Relaxed structures: β-Al0.5In0.5GaO3/β-AlIn0.5Ga0.5O3 on β-Al0.75In0.5Ga0.75O3(010)

Each layer is strained to the substrate's lattice, and an alloy is one ordered cell. In a superlattice, the layers' middles were held while the interfaces relaxed.

Bulk beta-Al0.5In0.5GaO3, strained in its (010) plane (Al0.5In0.5GaO3), relaxed in r2SCAN:
{"group": "P2/m", "cell": {"a": 5.843, "b": 3.108, "c": 12.45, "beta": 102.93}, "sites": [["Al", "2n", 0.2017, 0.5, 0.852], ["Ga", "2m", 0.2901, 0, 0.0847], ["Ga", "2n", 0.2993, 0.5, 0.5965], ["In", "2m", 0.1707, 0, 0.3359], ["O", "2m", 0.0412, 0, 0.1578], ["O", "2m", 0.2435, 0, 0.514], ["O", "2m", 0.3931, 0, 0.8485], ["O", "2n", 0.0958, 0.5, 0.6907], ["O", "2n", 0.2466, 0.5, 0.0027], ["O", "2n", 0.4009, 0.5, 0.3273]]}

Bulk beta-AlIn0.5Ga0.5O3, strained in its (010) plane (AlIn0.5Ga0.5O3), relaxed in r2SCAN:
{"group": "P2/m", "cell": {"a": 5.843, "b": 3.071, "c": 12.45, "beta": 102.93}, "sites": [["Al", "2m", 0.2892, 0, 0.0831], ["Al", "2n", 0.2055, 0.5, 0.8572], ["Ga", "2n", 0.2989, 0.5, 0.5966], ["In", "2m", 0.1677, 0, 0.3328], ["O", "2m", 0.0463, 0, 0.1533], ["O", "2m", 0.2418, 0, 0.5124], ["O", "2m", 0.4018, 0, 0.8559], ["O", "2n", 0.1008, 0.5, 0.6942], ["O", "2n", 0.2485, 0.5, 0.0091], ["O", "2n", 0.4019, 0.5, 0.3259]]}

A superlattice of the two layers (21 Al, 21 Ga, 14 In and 84 O atoms), relaxed in r2SCAN:
140
Lattice="5.843 0 0 -2.7852 12.1345 0 0 0 21.6248" pbc="T T T"
O 0.207 1.817 0.004
O 2.716 1.904 0.009
In 2.97 4.07 0.013
O 0.145 5.914 0.017
O 2.907 6.234 0.017
In 0.072 8.088 0.014
O 0.284 10.261 0.011
O 2.889 10.365 0.005
O 1.564 8.403 1.549
Al 1.736 10.356 1.549
O -1.298 12.068 1.504
O 4.348 0.043 1.556
Al 1.335 1.774 1.551
O 1.492 3.747 1.56
O 4.352 3.967 1.559
Ga 0.046 4.9 1.561
Ga 3.006 7.242 1.563
O -1.3 8.17 1.565
Ga 4.381 1.027 3.11
O 0.209 1.823 3.104
O 2.72 1.908 3.104
In 2.98 4.073 3.109
O 0.142 5.903 3.112
O 2.906 6.236 3.111
In 0.077 8.068 3.109
O 0.336 10.226 3.114
O 2.856 10.308 3.107
Ga -1.32 11.117 3.094
O 4.355 0.033 4.661
Al 1.331 1.796 4.661
O 1.5 3.753 4.661
O 4.352 3.972 4.661
Ga 0.049 4.896 4.661
Ga 3.009 7.238 4.661
O -1.294 8.163 4.661
O 1.558 8.382 4.661
Al 1.727 10.338 4.661
O -1.297 12.102 4.661
Ga 4.38 1.027 6.215
O 0.203 1.838 6.215
O 2.723 1.915 6.215
In 2.983 4.076 6.215
O 0.145 5.897 6.215
O 2.913 6.237 6.215
In 0.075 8.058 6.215
O 0.335 10.219 6.215
O 2.855 10.297 6.215
Ga -1.323 11.107 6.215
O 4.353 0.038 7.771
Al 1.33 1.788 7.77
O 1.495 3.747 7.769
O 4.351 3.968 7.769
Ga 0.046 4.896 7.767
Ga 3.012 7.239 7.767
O -1.293 8.167 7.769
O 1.562 8.387 7.769
Al 1.728 10.346 7.769
O -1.296 12.097 7.772
Ga 4.378 1.018 9.336
O 0.207 1.812 9.328
O 2.717 1.901 9.323
In 2.975 4.065 9.318
O 0.148 5.903 9.315
O 2.909 6.231 9.314
In 0.083 8.069 9.319
O 0.34 10.234 9.325
O 2.849 10.323 9.328
Ga -1.321 11.115 9.336
O 4.351 0.071 10.924
Al 1.326 1.764 10.883
O 1.49 3.731 10.876
O 4.356 3.964 10.858
Ga 0.05 4.895 10.862
Ga 3.007 7.238 10.862
O -1.299 8.171 10.858
O 1.567 8.402 10.876
Al 1.73 10.371 10.884
O -1.294 12.063 10.924
Al 4.381 1.018 12.425
O 0.166 1.775 12.417
O 2.77 1.876 12.413
In 2.982 4.051 12.408
O 0.147 5.91 12.404
O 2.91 6.223 12.404
In 0.076 8.083 12.407
O 0.287 10.258 12.411
O 2.89 10.361 12.417
Al -1.324 11.116 12.425
O 4.349 0.107 13.95
Al 1.323 1.74 13.948
O 1.485 3.716 13.948
O 4.363 3.959 13.948
Ga 0.054 4.896 13.945
Ga 3.004 7.239 13.945
O -1.305 8.175 13.947
O 1.573 8.418 13.947
Al 1.735 10.394 13.949
O -1.292 12.028 13.95
Al 4.38 1.009 15.483
O 0.172 1.749 15.483
O 2.765 1.861 15.483
In 2.975 4.039 15.483
O 0.15 5.917 15.483
O 2.908 6.217 15.483
In 0.083 8.096 15.483
O 0.293 10.274 15.483
O 2.885 10.386 15.483
Al -1.322 11.126 15.483
O 4.348 0.11 17.019
Al 1.323 1.733 17.019
O 1.481 3.711 17.019
O 4.362 3.954 17.019
Ga 0.051 4.895 17.019
Ga 3.006 7.239 17.019
O -1.304 8.18 17.019
O 1.577 8.423 17.019
Al 1.735 10.401 17.019
O -1.291 12.024 17.019
Al 4.382 1.018 18.542
O 0.29 10.266 18.55
O 0.173 1.759 18.554
O 2.767 1.868 18.561
In 2.977 4.049 18.556
O 0.144 5.916 18.557
O 2.904 6.224 18.559
In 0.08 8.092 18.555
O 2.892 10.371 18.55
Al -1.321 11.124 18.555
O 4.347 0.075 20.04
Al 1.333 1.749 20.083
O 1.487 3.732 20.084
O 4.356 3.963 20.101
Ga 0.048 4.899 20.099
Ga 3.003 7.243 20.097
O -1.304 8.175 20.095
O 1.57 8.419 20.096
Al 1.74 10.38 20.087
O -1.296 12.032 20.091
Ga 4.378 1.027 21.622
Al -1.324 11.124 21.622
